Relaxed structures from a DFT study of these cases:
- the reaction Ga(N2H4)* + N2H4(g) → Ga(N2H4)2* at a top Ga atom (originally bonded to 3 F and 2 O) on fluorinated β-Ga2O3(010), with 11.6 F per nm²
- the reaction Ga(N2H4)2* + 3 F* → Ga vacancy + GaF3(N2H4)2(g) at a top Ga atom (originally bonded to 3 F and 2 O) on fluorinated β-Ga2O3(010), with 11.6 F per nm²
- the reaction Ga* + 3 F* → Ga vacancy + GaF3(g) at a top Ga atom (originally bonded to 3 F and 2 O) on fluorinated β-Ga2O3(010), with 11.6 F per nm²
- the reaction Ga* + 3 F* + 2 N2H4(g) → Ga vacancy + GaF3(N2H4)2(g) at a top Ga atom (originally bonded to 3 F and 2 O) on fluorinated β-Ga2O3(010), with 11.6 F per nm²
- the vacancy left by removing a top Ga atom (originally bonded to 3 F and 2 O) and 3 F on fluorinated β-Ga2O3(010), with 11.6 F per nm²
- a top Ga atom (originally bonded to 3 F and 2 O) carrying 1 N2H4 on fluorinated β-Ga2O3(010), with 11.6 F per nm²
- a top Ga atom (originally bonded to 3 F and 2 O) carrying 2 N2H4 on fluorinated β-Ga2O3(010), with 11.6 F per nm²

They can include metastable forms and reference structures, such as a clean host or a free molecule. Learned potentials proposed many of the starting structures, and made any amorphous part.

A slab (32 F, 48 Ga, 8 H, 4 N and 56 O atoms), relaxed in r2SCAN+rVV10 with the first 48 atoms held:
148
Lattice="11.595 0 0 -2.9132 11.8541 0 0 0 30" pbc="T T F"
F 0.421 1.846 6.002
F 6.207 1.847 6.006
F 2.45 10.017 6.001
F 8.243 10.016 6
F 1.438 5.93 6.186
F 7.235 5.929 6.186
F 4.337 5.929 6.371
F 10.134 5.93 6.371
Ga 0.072 5.023 7.224
Ga 5.868 5.022 7.224
Ga 2.802 6.839 7.224
Ga 8.6 6.838 7.224
F 1.545 0.019 7.572
F 7.342 0.02 7.572
Ga 1.18 1.976 7.566
Ga 6.975 1.976 7.567
O 1.456 3.825 7.609
F 4.438 3.794 7.647
O 7.253 3.825 7.608
F 10.237 3.793 7.646
O 1.418 8.035 7.608
O 7.216 8.034 7.609
F -1.565 8.067 7.646
F 4.232 8.066 7.645
Ga 1.692 9.885 7.566
Ga 7.489 9.884 7.566
F 1.327 11.842 7.574
F 7.126 11.844 7.573
O 0.003 5.939 8.832
O 2.871 5.923 8.832
O 5.801 5.938 8.832
O 8.669 5.922 8.832
O 2.711 2.022 8.922
O 8.508 2.022 8.923
Ga 2.882 4.02 8.894
Ga 8.68 4.019 8.893
Ga -0.009 7.841 8.893
Ga 5.79 7.84 8.894
O 0.161 9.838 8.921
O 5.959 9.839 8.92
Ga 4.268 1.071 9.055
Ga 10.066 1.071 9.054
O 0.104 1.823 9.086
O 5.9 1.823 9.087
O 2.77 10.037 9.085
O 8.567 10.038 9.085
Ga -1.396 10.79 9.053
Ga 4.402 10.79 9.053
Ga 5.754 4.826 10.294
Ga -0.046 4.857 10.33
Ga 2.915 7.023 10.314
Ga 8.722 7.013 10.319
O 4.141 3.969 10.387
O 9.949 3.956 10.387
O -1.274 7.903 10.379
O 4.519 7.907 10.375
Ga 1.35 1.869 10.546
O 7.32 3.818 10.475
O 1.532 3.867 10.453
O 1.348 8.035 10.477
O 7.139 8.001 10.455
Ga 7.329 9.99 10.546
O 10.064 0.041 10.568
O 4.266 0.086 10.618
Ga 7.123 1.832 10.578
Ga 1.545 10.031 10.579
O -1.396 11.81 10.572
O 4.418 11.777 10.613
O 5.839 5.854 11.827
O 8.618 5.96 11.839
Ga 8.767 4.044 11.901
Ga 2.937 4.105 11.904
O 0.027 5.887 11.866
O 2.813 6.035 11.87
Ga -0.079 7.811 11.895
Ga 5.712 7.769 11.879
O 0.145 1.989 12.046
O 8.59 2.049 11.992
O 2.773 2.088 11.959
O 0.106 9.81 11.998
O 5.909 9.763 11.995
O 8.538 9.862 12.037
Ga 10.169 1.058 12.098
O 5.987 1.867 12.14
O 2.702 9.963 12.114
Ga -1.475 10.784 12.103
Ga 4.329 1.072 12.213
Ga 4.339 10.773 12.184
Ga 5.772 4.787 13.304
O 7.34 3.86 13.447
O 1.549 3.968 13.427
O 4.126 4.118 13.409
Ga -0.02 4.887 13.413
Ga 8.69 6.953 13.37
Ga 2.846 7.075 13.384
O -1.312 7.778 13.372
O 4.507 7.775 13.389
Ga 1.428 1.942 13.503
O 9.918 4.182 13.476
O 7.116 7.865 13.454
O 1.283 8.005 13.538
Ga 7.31 9.896 13.513
O 1.437 0.025 13.578
Ga 7.28 1.804 13.589
Ga 1.447 10.046 13.615
O 7.246 11.812 13.571
O 4.315 0.095 13.788
O 4.435 11.754 13.77
O 8.738 2.125 14.815
F -0.089 2.179 14.784
O 2.804 2.185 14.754
F 5.978 5.825 14.812
F 8.838 9.669 14.774
F 2.96 9.818 14.818
F 5.841 2.018 14.945
Ga 8.64 3.997 14.883
Ga 2.908 4.066 14.942
F 0.105 5.986 14.874
F 2.898 6.045 14.896
F 8.687 5.983 14.93
Ga 5.68 7.778 14.854
Ga -0.223 7.949 14.885
O 6.053 9.601 14.892
O 0.027 9.807 14.891
Ga 10.127 0.925 15.145
Ga -1.417 10.962 15.184
Ga 4.704 10.719 15.332
Ga 4.114 1.117 15.431
F 8.647 11.84 16.031
H 5.414 3.98 16.126
F 8.915 0.038 16.252
F 2.546 0.107 16.347
N 4.428 4.026 16.385
F 7.782 4.085 16.431
F 1.783 4.159 16.35
F 5.017 7.501 16.453
F -0.878 7.797 16.502
H 2.521 11.1 16.732
N 5.046 0.175 16.948
H 6.58 1.461 16.908
N 4.083 2.783 17.035
H 4.315 4.827 17.009
F 4.108 10.366 16.97
H 3.105 2.891 17.314
H 4.291 0.011 17.61
N 6.061 0.961 17.629
H 4.688 2.614 17.838
H 6.714 0.288 18.023

A molecule (3 F, 1 Ga, 8 H and 4 N atoms), relaxed in r2SCAN+rVV10:
16
pbc="F F F"
Ga -0.188 -0.011 -0.227
F 0.485 -0.298 -1.867
F -1.937 0.214 0.117
F 0.964 0.057 1.163
N 0.098 2.017 -0.511
N 1.5 2.343 -0.78
H -0.18 2.562 0.3
H -0.441 2.384 -1.289
H 1.992 1.925 0.008
H 1.735 1.73 -1.56
N -0.424 -2.035 0.117
N -0.936 -2.311 1.461
H 0.45 -2.545 0.026
H -1.068 -2.472 -0.536
H -1.774 -1.733 1.513
H -0.275 -1.827 2.067
